Relaxed surfaces of VNiB3 (Cmcm)

Miller indices refer to the conventional cell with roughly a = 3.0 Å, b = 17.5 Å, c = 3.0 Å. A slab's termination, or an adsorbate's site, needn't be the most stable one. Unless it was free, the lattice is the bulk crystal's, which may come from another functional.

A (150) slab (30 B, 10 Ni and 10 V atoms), relaxed in PBEsol:
50
Lattice="2.9633 0 0 0 11.5125 0 0 0 25.7832" pbc="T T F"
B 2.222 10.158 7.481
Ni 2.222 0.694 7.617
B 0.741 10.876 7.568
B 0.741 6.386 8.133
V 0.741 8.71 8.145
B 2.222 7.061 8.442
B 2.222 2.524 8.607
V 2.222 4.834 8.764
B 0.741 3.241 9.033
Ni 0.741 1.203 9.451
Ni 2.222 10.448 9.594
B 2.222 8.359 9.726
B 0.741 4.487 10.335
B 0.741 9.096 10.319
V 0.741 6.77 10.354
B 2.222 0.564 10.853
V 2.222 2.889 10.943
B 2.222 5.154 10.911
B 0.741 1.26 11.484
Ni 0.741 10.689 11.683
Ni 2.222 8.556 11.822
B 2.222 6.47 12.024
B 0.741 2.567 12.612
V 0.741 4.841 12.613
B 0.741 7.169 12.614
V 2.222 0.947 13.17
B 2.222 3.222 13.171
B 2.222 10.132 13.169
B 0.741 10.831 13.759
Ni 0.741 8.745 13.961
Ni 2.222 6.612 14.1
B 2.222 4.528 14.299
V 0.741 2.899 14.841
B 0.741 0.635 14.872
B 0.741 5.224 14.93
B 2.222 1.301 15.448
V 2.222 10.531 15.429
B 2.222 8.205 15.464
B 0.741 8.941 16.057
Ni 0.741 6.853 16.189
Ni 2.222 4.586 16.332
B 2.222 2.547 16.75
V 0.741 0.954 17.019
B 0.741 3.265 17.176
B 0.741 10.24 17.341
V 2.222 8.591 17.638
B 2.222 10.915 17.65
Ni 0.741 5.095 18.166
B 2.222 6.425 18.215
B 0.741 7.143 18.302

A (190) slab (42 B, 14 Ni and 14 V atoms), relaxed in PBEsol:
70
Lattice="2.9633 0 0 0 16.0291 0 0 0 26.2367" pbc="T T F"
B 2.222 9.629 7.402
Ni 0.741 8.219 7.809
B 0.741 10.235 7.817
B 0.741 13.466 7.921
V 2.222 11.803 8.101
B 2.222 1.261 8.368
B 2.222 14.025 8.393
B 0.741 1.924 8.644
V 0.741 15.69 8.584
Ni 2.222 3.243 8.943
B 2.222 7.097 8.869
Ni 0.741 5.572 9.331
B 0.741 11.006 9.498
B 0.741 7.562 9.683
V 2.222 9.302 9.684
B 2.222 14.888 9.994
B 2.222 11.477 10.243
V 0.741 13.19 10.161
B 2.222 4.565 10.447
Ni 2.222 0.886 10.452
B 0.741 15.418 10.774
Ni 0.741 3.005 10.937
B 0.741 8.502 11.147
V 2.222 6.788 11.241
B 0.741 5.053 11.287
B 2.222 12.416 11.68
V 0.741 10.687 11.79
B 2.222 8.973 11.872
B 2.222 2.06 12.129
Ni 2.222 14.468 12.061
B 0.741 12.919 12.438
Ni 0.741 0.503 12.525
B 0.741 5.999 12.748
V 2.222 4.288 12.824
B 0.741 2.552 12.922
B 2.222 9.92 13.314
V 0.741 8.184 13.413
B 2.222 6.473 13.488
Ni 2.222 11.969 13.712
B 2.222 15.583 13.799
B 0.741 10.412 14.107
Ni 0.741 14.033 14.175
V 2.222 1.786 14.447
B 0.741 3.499 14.365
B 0.741 0.056 14.557
V 0.741 5.684 14.995
B 2.222 7.419 14.95
B 2.222 3.971 15.09
Ni 2.222 9.467 15.299
B 2.222 13.083 15.463
B 0.741 7.907 15.79
Ni 0.741 11.586 15.785
B 0.741 0.995 15.994
V 2.222 15.311 16.076
B 0.741 13.613 16.243
V 0.741 3.17 16.553
B 2.222 4.91 16.553
B 2.222 1.466 16.739
Ni 2.222 6.9 16.906
Ni 0.741 9.229 17.294
B 0.741 5.375 17.367
B 2.222 10.548 17.592
V 2.222 12.812 17.653
B 0.741 14.476 17.844
B 0.741 11.211 17.869
V 0.741 0.669 18.136
B 2.222 15.036 18.316
B 2.222 2.237 18.419
Ni 2.222 4.253 18.427
B 0.741 2.843 18.835

A (1 13 0) slab (54 B, 18 Ni and 18 V atoms), relaxed in PBEsol:
90
Lattice="2.9633 0 0 0 21.2699 0 0 0 27.5439" pbc="T T F"
B 2.222 16.425 7.439
Ni 0.741 14.982 7.636
B 0.741 16.968 7.94
B 2.222 13.721 8.532
V 2.222 18.471 8.453
B 0.741 20.14 8.512
Ni 0.741 12.192 8.8
B 2.222 20.624 9.058
B 0.741 14.083 9.409
V 0.741 0.968 9.492
B 2.222 2.582 9.51
B 2.222 10.981 9.725
V 2.222 15.772 9.659
B 0.741 17.481 9.718
B 0.741 3.197 9.88
Ni 0.741 9.467 9.981
Ni 2.222 4.459 10.37
B 2.222 17.834 10.525
B 0.741 11.359 10.607
V 0.741 19.537 10.69
V 2.222 13.07 10.837
B 2.222 21.236 10.77
B 2.222 8.25 10.896
B 0.741 14.772 10.995
Ni 0.741 6.702 11.105
Ni 2.222 1.9 11.516
B 0.741 0.374 11.618
B 0.741 8.613 11.775
B 2.222 15.125 11.779
V 0.741 16.828 11.944
V 2.222 10.357 12.021
B 2.222 5.534 12.057
B 2.222 18.549 12.084
B 0.741 12.056 12.199
Ni 0.741 3.916 12.306
Ni 2.222 20.514 12.756
B 0.741 18.932 12.905
B 0.741 5.889 12.957
B 2.222 12.409 12.999
V 2.222 7.622 13.182
V 0.741 14.111 13.187
B 2.222 2.8 13.346
B 2.222 15.841 13.344
B 0.741 9.327 13.371
Ni 0.741 1.206 13.513
Ni 2.222 17.802 14.031
B 0.741 3.166 14.2
B 2.222 9.68 14.173
B 0.741 16.207 14.198
V 2.222 4.896 14.357
V 0.741 11.385 14.362
B 0.741 6.598 14.545
B 2.222 0.075 14.639
B 2.222 13.118 14.587
Ni 0.741 19.763 14.788
Ni 2.222 15.091 15.238
B 2.222 6.951 15.345
B 0.741 0.459 15.46
V 0.741 8.65 15.523
B 0.741 13.473 15.487
V 2.222 2.179 15.6
B 0.741 3.882 15.765
B 2.222 10.394 15.769
B 2.222 18.633 15.926
Ni 0.741 17.107 16.028
Ni 2.222 12.305 16.439
B 2.222 4.236 16.549
B 0.741 10.757 16.648
V 0.741 5.937 16.706
B 0.741 19.041 16.774
B 2.222 7.648 16.937
V 2.222 20.74 16.854
B 0.741 1.173 17.019
Ni 0.741 14.548 17.174
Ni 2.222 9.54 17.563
B 2.222 15.81 17.663
B 2.222 1.526 17.826
B 0.741 8.026 17.819
V 0.741 3.235 17.885
B 0.741 16.425 18.034
B 2.222 4.924 18.135
V 2.222 18.039 18.051
B 0.741 19.653 18.486
Ni 2.222 6.815 18.744
B 0.741 5.286 19.012
B 2.222 20.137 19.032
V 0.741 0.536 19.091
B 2.222 2.039 19.604
Ni 2.222 4.025 19.908
B 0.741 2.582 20.105

A (1 11 0) slab (48 B, 16 Ni and 16 V atoms), relaxed in PBEsol:
80
Lattice="2.9633 0 0 0 18.5953 0 0 0 27.0183" pbc="T T F"
B 2.222 13.073 7.421
Ni 0.741 11.643 7.708
B 0.741 13.645 7.886
V 2.222 15.18 8.305
B 0.741 16.849 8.262
B 2.222 10.436 8.68
B 2.222 17.368 8.777
B 2.222 2.025 9.03
Ni 0.741 8.914 9.049
V 0.741 0.412 9.11
B 0.741 2.661 9.362
B 0.741 10.847 9.53
B 0.741 14.268 9.629
V 2.222 12.556 9.675
Ni 2.222 3.952 9.77
B 2.222 7.76 10.039
Ni 0.741 6.232 10.359
B 2.222 14.672 10.412
B 2.222 18.088 10.447
V 0.741 16.384 10.471
B 0.741 8.181 10.894
V 2.222 9.927 11.016
Ni 2.222 1.47 11.073
B 0.741 11.638 11.069
B 0.741 18.548 11.268
B 2.222 5.133 11.388
Ni 0.741 3.535 11.737
B 2.222 12.042 11.829
V 0.741 13.755 11.889
B 2.222 15.484 11.923
B 0.741 5.547 12.263
V 2.222 7.288 12.373
B 0.741 9 12.438
Ni 2.222 17.491 12.473
B 0.741 15.919 12.719
B 2.222 2.489 12.843
Ni 0.741 0.906 13.108
B 2.222 9.407 13.215
V 0.741 11.118 13.295
B 2.222 12.858 13.345
B 0.741 2.91 13.673
V 2.222 4.65 13.723
B 0.741 6.362 13.804
Ni 2.222 14.862 13.911
B 0.741 13.279 14.175
B 2.222 18.444 14.299
Ni 0.741 16.872 14.545
B 2.222 6.768 14.581
V 0.741 8.48 14.645
B 2.222 10.221 14.755
B 0.741 0.284 15.096
V 2.222 2.013 15.129
B 0.741 3.726 15.19
Ni 2.222 12.233 15.282
B 0.741 10.635 15.631
B 2.222 15.816 15.75
B 2.222 4.13 15.949
Ni 0.741 14.298 15.945
V 0.741 5.842 16.002
B 2.222 7.588 16.124
V 2.222 17.98 16.547
B 0.741 1.097 16.607
B 0.741 16.276 16.571
Ni 2.222 9.536 16.66
B 0.741 8.009 16.98
Ni 0.741 11.816 17.249
V 0.741 3.212 17.344
B 2.222 1.5 17.39
B 2.222 4.921 17.488
B 2.222 13.107 17.656
V 2.222 15.357 17.908
Ni 2.222 6.854 17.97
B 0.741 13.744 17.989
B 0.741 16.996 18.241
B 0.741 5.333 18.338
V 0.741 0.589 18.713
B 2.222 17.514 18.757
B 2.222 2.123 19.132
Ni 2.222 4.126 19.31
B 0.741 2.695 19.598

A (1 15 0) slab (60 B, 20 Ni and 20 V atoms), relaxed in PBEsol with the first 48 atoms held:
100
Lattice="2.9633 0 0 0 24.0167 0 0 0 27.9117" pbc="T T F"
B 2.222 8.587 11.637
B 2.222 18.194 11.637
Ni 0.741 7.003 11.679
V 2.222 13.41 11.685
B 0.741 0.693 11.919
Ni 2.222 2.277 11.876
B 0.741 15.102 11.918
V 0.741 19.887 11.87
B 2.222 21.599 12.152
B 0.741 8.923 12.492
B 2.222 5.813 12.726
B 2.222 15.42 12.726
Ni 0.741 4.228 12.768
V 2.222 10.635 12.774
B 0.741 12.328 13.007
V 0.741 17.112 12.959
B 0.741 21.934 13.008
Ni 2.222 23.519 12.965
B 2.222 18.824 13.241
B 0.741 6.148 13.581
B 2.222 3.038 13.815
B 2.222 12.645 13.815
Ni 0.741 1.453 13.857
V 2.222 7.86 13.863
V 0.741 14.337 14.048
B 0.741 9.553 14.096
B 0.741 19.16 14.097
Ni 2.222 20.744 14.055
B 2.222 16.049 14.331
B 0.741 3.374 14.67
B 2.222 0.263 14.904
B 2.222 9.87 14.905
Ni 0.741 22.695 14.946
V 2.222 5.086 14.952
V 0.741 11.563 15.138
Ni 2.222 17.97 15.144
B 0.741 6.778 15.185
B 0.741 16.385 15.186
B 2.222 13.275 15.42
B 0.741 0.599 15.759
V 2.222 2.311 16.042
B 2.222 7.095 15.994
Ni 0.741 19.921 16.035
B 2.222 21.505 15.993
V 0.741 8.788 16.227
Ni 2.222 15.195 16.233
B 0.741 4.003 16.275
B 0.741 13.61 16.275
B 2.222 19.758 7.39
Ni 0.741 18.302 7.503
B 0.741 20.273 7.922
B 2.222 16.967 8.324
Ni 0.741 15.411 8.531
V 2.222 21.756 8.525
B 0.741 23.421 8.705
B 0.741 17.28 9.211
B 2.222 23.868 9.288
B 2.222 14.139 9.403
Ni 0.741 12.614 9.616
V 2.222 18.965 9.559
B 0.741 20.682 9.719
V 0.741 1.44 9.821
B 2.222 3.059 9.933
B 0.741 14.482 10.296
B 0.741 3.64 10.366
B 2.222 11.35 10.499
B 2.222 20.987 10.547
V 2.222 16.186 10.597
Ni 0.741 9.827 10.718
B 0.741 17.884 10.829
V 0.741 22.678 10.833
Ni 2.222 4.891 10.896
B 2.222 0.365 11.037
B 0.741 11.7 11.388
B 2.222 10.498 16.524
B 0.741 21.833 16.874
Ni 0.741 17.306 17.016
B 2.222 4.314 17.083
V 2.222 23.536 17.079
Ni 2.222 12.371 17.194
V 0.741 6.012 17.315
B 0.741 1.211 17.365
B 0.741 10.848 17.413
B 2.222 18.557 17.546
B 2.222 7.716 17.616
B 0.741 19.139 17.979
V 2.222 20.758 18.091
B 2.222 1.516 18.193
Ni 2.222 9.584 18.296
V 0.741 3.232 18.353
B 0.741 8.059 18.509
B 0.741 22.346 18.623
B 2.222 4.918 18.7
B 2.222 22.794 19.207
V 0.741 0.442 19.387
Ni 2.222 6.787 19.381
B 0.741 5.231 19.588
B 2.222 1.924 19.99
Ni 2.222 3.895 20.409
B 0.741 2.44 20.522

A (1 13 1) slab (60 B, 20 Ni and 20 V atoms), relaxed in PBEsol:
100
Lattice="4.2031 0 0 1.1313 16.2358 0 0 0 29.1639" pbc="T T F"
Ni 3.854 15.558 7.562
B 1.711 15.92 7.769
B 3.756 0.975 7.971
Ni 1.63 13.944 8.56
V 1.631 1.427 8.769
B 3.739 14.074 8.905
B 3.742 2.104 9.203
B 2.71 15.507 9.156
B 2.607 3.284 9.547
Ni 3.756 12.144 9.703
V 4.814 15.995 9.932
B 1.651 12.37 9.995
V 0.572 3.733 10.341
B 4.804 13.755 10.266
B 1.58 0.227 10.58
B 0.512 1.58 10.671
B 2.64 4.413 10.758
Ni 1.611 10.408 10.793
V 2.697 14.233 11.012
B 3.719 10.591 11.103
B 1.498 5.585 11.253
V 2.623 2.017 11.43
B 2.681 11.992 11.37
Ni 3.738 5.864 11.673
B 4.801 14.691 11.716
Ni 3.708 8.627 11.864
B 3.75 16.039 11.878
B 0.527 2.515 12.125
V 4.787 12.478 12.14
B 1.616 8.846 12.204
B 3.672 3.92 12.269
B 4.766 10.22 12.47
V 0.513 0.269 12.587
Ni 1.629 4.161 12.808
Ni 1.597 6.779 12.836
B 2.683 12.92 12.838
B 1.64 14.276 13.019
V 2.68 10.705 13.23
B 2.621 0.746 13.303
B 3.71 7.06 13.308
B 1.571 2.122 13.479
B 2.646 8.44 13.559
V 3.744 14.728 13.741
Ni 3.685 2.414 13.932
B 4.772 11.145 13.939
Ni 3.703 4.961 14.086
B 3.731 12.502 14.131
V 4.776 8.911 14.319
B 1.598 5.277 14.51
B 1.64 15.204 14.484
B 3.662 0.35 14.654
B 0.548 6.659 14.68
V 1.616 12.952 14.845
B 2.661 9.361 15.033
Ni 1.557 0.666 15.078
Ni 1.576 3.213 15.232
B 1.62 10.718 15.225
V 2.647 7.135 15.423
B 3.745 13.423 15.605
B 3.689 3.505 15.684
B 2.639 4.881 15.861
V 3.711 11.158 15.934
B 2.682 14.803 15.856
B 0.548 7.587 16.145
B 3.709 8.943 16.326
Ni 4.794 15.084 16.328
Ni 3.631 1.466 16.356
V 0.544 5.358 16.577
B 1.625 11.642 16.694
B 1.588 1.707 16.894
B 0.53 3.112 17.039
V 1.604 9.384 17.024
B 4.776 13.017 16.96
B 2.641 5.824 17.286
Ni 2.684 13.236 17.3
B 1.591 7.172 17.448
Ni 2.653 15.998 17.491
V 2.637 3.61 17.734
B 3.711 9.871 17.793
B 3.762 0.042 17.911
B 2.672 11.272 18.061
V 3.694 7.63 18.152
B 2.62 1.214 18.406
Ni 4.78 11.455 18.371
B 0.545 4.047 18.493
B 3.68 5.4 18.583
V 0.485 1.894 18.823
B 1.587 8.108 18.898
V 1.577 5.868 19.232
B 4.74 9.493 19.168
Ni 2.635 9.719 19.461
B 2.653 2.343 19.617
B 1.518 3.523 19.961
B 3.681 6.355 20.008
B 2.652 7.789 20.259
V 3.629 4.2 20.395
Ni 0.558 7.919 20.604
B 1.504 4.652 21.193
B 0.477 5.943 21.394
Ni 2.537 6.305 21.602

A (1 11 1) slab (54 B, 18 Ni and 18 V atoms), relaxed in PBEsol:
90
Lattice="4.2031 0 0 -0.9826 14.5122 0 0 0 28.5803" pbc="T T F"
Ni 1.741 13.568 7.555
B -0.402 13.947 7.733
B 3.756 0.736 7.838
V 1.632 1.247 8.601
Ni -0.485 12.035 8.67
B 3.743 1.955 8.983
B 1.624 12.187 9.006
B 0.597 13.637 9.147
B 2.609 3.159 9.237
V 2.701 14.182 9.884
V 0.572 3.665 9.994
Ni 1.64 10.318 9.953
B -0.464 10.567 10.215
B 2.641 4.376 10.361
B 2.688 11.969 10.384
B 1.58 0.185 10.496
B 0.513 1.542 10.484
B 1.498 5.582 10.766
Ni -0.503 8.665 11.139
V 0.585 12.502 11.093
V 2.624 2.035 11.208
Ni 3.738 5.893 11.163
B 1.611 8.894 11.474
B 0.563 10.292 11.621
B 2.688 13.014 11.761
B 1.638 14.372 11.82
B 0.528 2.585 11.863
B 3.673 3.997 11.903
Ni 1.597 6.89 12.258
V 2.679 10.836 12.349
Ni 1.629 4.277 12.422
V 0.514 0.378 12.492
B 3.71 7.213 12.7
B 2.646 8.605 12.851
B 0.57 11.332 13.011
B -0.473 12.699 13.09
B 2.622 0.909 13.17
B 1.572 2.295 13.244
Ni 3.703 5.177 13.636
V 0.571 9.141 13.57
Ni 3.685 2.623 13.671
V 1.629 13.205 13.775
B 1.596 5.526 14.034
B 0.546 6.918 14.101
B 2.658 9.641 14.249
B 1.62 11.015 14.332
B 3.664 0.617 14.546
B -0.472 13.737 14.479
V 2.648 7.45 14.806
Ni 1.557 0.966 14.944
Ni 1.575 3.52 14.909
V -0.497 11.514 15.01
B 3.688 3.848 15.336
B 2.638 5.234 15.411
B 0.547 7.957 15.49
B -0.495 9.324 15.569
B 1.632 12.05 15.729
B 0.567 13.442 15.88
V 0.543 5.765 16.088
Ni 3.631 1.866 16.158
V 1.599 9.819 16.231
Ni 2.68 13.766 16.322
B 1.587 2.146 16.678
B 0.529 3.558 16.717
B 2.64 6.284 16.761
B 1.59 7.642 16.82
B -0.489 10.363 16.959
B 2.667 11.761 17.106
Ni 1.522 0.25 17.417
V 2.636 4.108 17.373
Ni 0.577 11.99 17.441
V -0.51 8.153 17.487
B 3.762 0.561 17.814
B 0.544 4.601 18.096
B 3.68 5.959 18.085
B 2.619 1.767 18.22
B 1.589 8.686 18.196
B 0.538 10.089 18.366
V 0.485 2.478 18.586
Ni 2.637 10.337 18.627
V 1.576 6.474 18.697
B 2.652 2.985 19.343
B 3.681 7.019 19.433
B 1.517 4.189 19.597
B 2.653 8.469 19.575
Ni 0.56 8.621 19.91
V 3.628 4.896 19.98
B 1.504 5.407 20.742
B 0.476 6.709 20.847
Ni 2.537 7.087 21.025

A (151) slab (36 B, 12 Ni and 12 V atoms), relaxed in PBEsol:
60
Lattice="4.2031 0 0 1.0818 10.2278 0 0 0 24.8904" pbc="T T F"
B 3.779 1.632 7.294
Ni 3.819 10.189 7.61
B 0.606 0.407 7.677
B 2.636 4.405 7.714
V 1.657 2.394 7.825
B 3.769 3.19 7.894
V 0.593 5.145 8.241
B 2.662 5.945 8.331
B 1.521 7.225 8.26
Ni 3.764 7.645 8.539
B 1.597 0.584 9.093
Ni 1.617 9.008 9.139
B 0.539 3.343 9.464
B 3.732 9.443 9.493
V 3.726 1.344 9.585
B 3.697 6.156 9.906
B 1.608 2.073 9.966
V 2.645 4.071 9.96
Ni 1.653 6.623 10.275
B 0.552 4.823 10.369
B 4.782 9.717 10.877
Ni 3.732 7.916 11.084
V 1.593 0.245 11.329
B 2.65 2.267 11.317
B 1.628 8.395 11.311
V 0.538 2.991 11.748
B 3.697 0.975 11.766
B 1.6 5.071 11.752
Ni 3.71 5.539 12.037
B 2.647 3.747 12.186
B 2.663 8.64 12.705
Ni 1.599 6.848 12.854
B 0.531 1.184 13.125
B 3.71 7.315 13.138
V 4.772 9.395 13.143
V 2.635 1.914 13.561
B 3.682 3.992 13.58
B 2.66 10.12 13.573
Ni 1.578 4.471 13.806
B 0.528 2.67 14.014
B 4.758 7.564 14.522
Ni 3.657 5.764 14.616
B 2.62 0.086 14.924
V 2.664 8.316 14.93
B 1.613 6.231 14.984
V 0.502 0.815 15.306
B 1.578 2.944 15.398
B 4.771 9.044 15.426
B 2.63 1.575 15.798
Ni 3.693 3.379 15.751
Ni 1.546 4.742 16.352
B 3.789 5.162 16.631
B 2.647 6.442 16.559
V 4.716 7.242 16.649
B 1.54 9.196 16.997
V 3.653 9.993 17.066
B 3.622 1.752 17.214
B 2.674 7.982 17.177
Ni 1.491 2.198 17.281
B 0.449 0.527 17.597
